Relaxed crystal structures

Li6MnN4 (P-43m), relaxed in r2SCAN:
{"group": "P-43m", "cell": {"a": 4.799}, "sites": [["Mn", "1a", 0, 0, 0], ["N", "4e", 0.2093, 0.2093, 0.2093], ["Li", "3c", 0, 0.5, 0.5], ["Li", "3d", 0.5, 0, 0]]}

LiCa2NiN2 (P42/mnm), relaxed in r2SCAN:
{"group": "P4_2/mnm", "cell": {"a": 5.257, "c": 6.566}, "sites": [["Ni", "2a", 0, 0, 0], ["Li", "2b", 0, 0, 0.5], ["Ca", "4d", 0, 0.5, 0.25], ["N", "4f", 0.2424, 0.2424, 0]]}

Ca2CuNiN2 (P42/mnm), relaxed in r2SCAN:
{"group": "P4_2/mnm", "cell": {"a": 5.099, "c": 6.876}, "sites": [["Ni", "2a", 0, 0, 0], ["Cu", "2b", 0, 0, 0.5], ["Ca", "4d", 0, 0.5, 0.25], ["N", "4f", 0.2477, 0.2477, 0]]}

Li2Ca3LaNi2N4 (P-4), relaxed in r2SCAN:
{"group": "P-4", "cell": {"a": 5.259, "c": 6.731}, "sites": [["La", "1a", 0, 0, 0], ["Ca", "1b", 0, 0, 0.5], ["Ca", "1c", 0.5, 0.5, 0], ["Ca", "1d", 0.5, 0.5, 0.5], ["Ni", "2g", 0, 0.5, 0.7463], ["Li", "2g", 0, 0.5, 0.2703], ["N", "4h", 0.2452, 0.746, 0.7482]]}

NaCaNi2N2 (P42/nnm), relaxed in r2SCAN:
{"group": "P4_2/nnm", "origin": 1, "cell": {"a": 4.896, "c": 7.167}, "sites": [["Na", "2a", 0, 0, 0], ["Ca", "2b", 0, 0, 0.5], ["Ni", "4d", 0, 0.5, 0.25], ["N", "4e", 0.25, 0.25, 0.25]]}

CaCoN (P42/mmc), relaxed in PBEsol:
{"group": "P4_2/mmc", "cell": {"a": 3.487, "c": 7.051}, "sites": [["Co", "2b", 0.5, 0.5, 0], ["Ca", "2e", 0, 0, 0.25], ["N", "2c", 0, 0.5, 0]]}

NaCaCo2N2 (P42/nnm), relaxed in r2SCAN:
{"group": "P4_2/nnm", "origin": 1, "cell": {"a": 5.014, "c": 6.92}, "sites": [["Na", "2a", 0, 0, 0], ["Ca", "2b", 0, 0, 0.5], ["Co", "4d", 0, 0.5, 0.25], ["N", "4e", 0.25, 0.25, 0.25]]}

Ca7LaCo8N8 (P-4m2), relaxed in r2SCAN:
{"group": "P-4m2", "cell": {"a": 7.13, "c": 7.143}, "sites": [["La", "1a", 0, 0, 0], ["Ca", "1b", 0.5, 0.5, 0], ["Ca", "1c", 0.5, 0.5, 0.5], ["Ca", "1d", 0, 0, 0.5], ["Ca", "2g", 0, 0.5, -0.0019], ["Ca", "2g", 0, 0.5, 0.4933], ["Co", "8l", 0.2534, 0.2509, 0.2526], ["N", "4j", 0.2543, 0, 0.2549], ["N", "4k", 0.2518, 0.5, 0.2505]]}

Ca7LaCo8N8 (P-4m2), relaxed in r2SCAN:
{"group": "P-4m2", "cell": {"a": 3.557, "c": 28.582}, "sites": [["La", "1a", 0, 0, 0], ["Ca", "2e", 0, 0, 0.1295], ["Ca", "2e", 0, 0, 0.2529], ["Ca", "2e", 0, 0, 0.3764], ["Ca", "1d", 0, 0, 0.5], ["Co", "2f", 0.5, 0.5, 0.0663], ["Co", "2f", 0.5, 0.5, 0.1905], ["Co", "2f", 0.5, 0.5, 0.3144], ["Co", "2f", 0.5, 0.5, 0.4381], ["N", "2g", 0, 0.5, 0.0671], ["N", "2g", 0, 0.5, 0.8092], ["N", "2g", 0, 0.5, 0.3145], ["N", "2g", 0, 0.5, 0.5619]]}

Ca7LaCo8N8 (I-4m2), relaxed in r2SCAN:
{"group": "I-4m2", "cell": {"a": 7.133, "c": 14.286}, "sites": [["La", "2a", 0, 0, 0], ["Ca", "2b", 0, 0, 0.5], ["Ca", "2c", 0, 0.5, 0.25], ["Ca", "2d", 0, 0.5, 0.75], ["Ca", "4e", 0, 0, 0.2529], ["Ca", "4f", 0, 0.5, -0.0006], ["Co", "16j", 0.2519, 0.2508, 0.1264], ["N", "8i", 0.253, 0, 0.1273], ["N", "8i", 0.2498, 0, 0.6254]]}
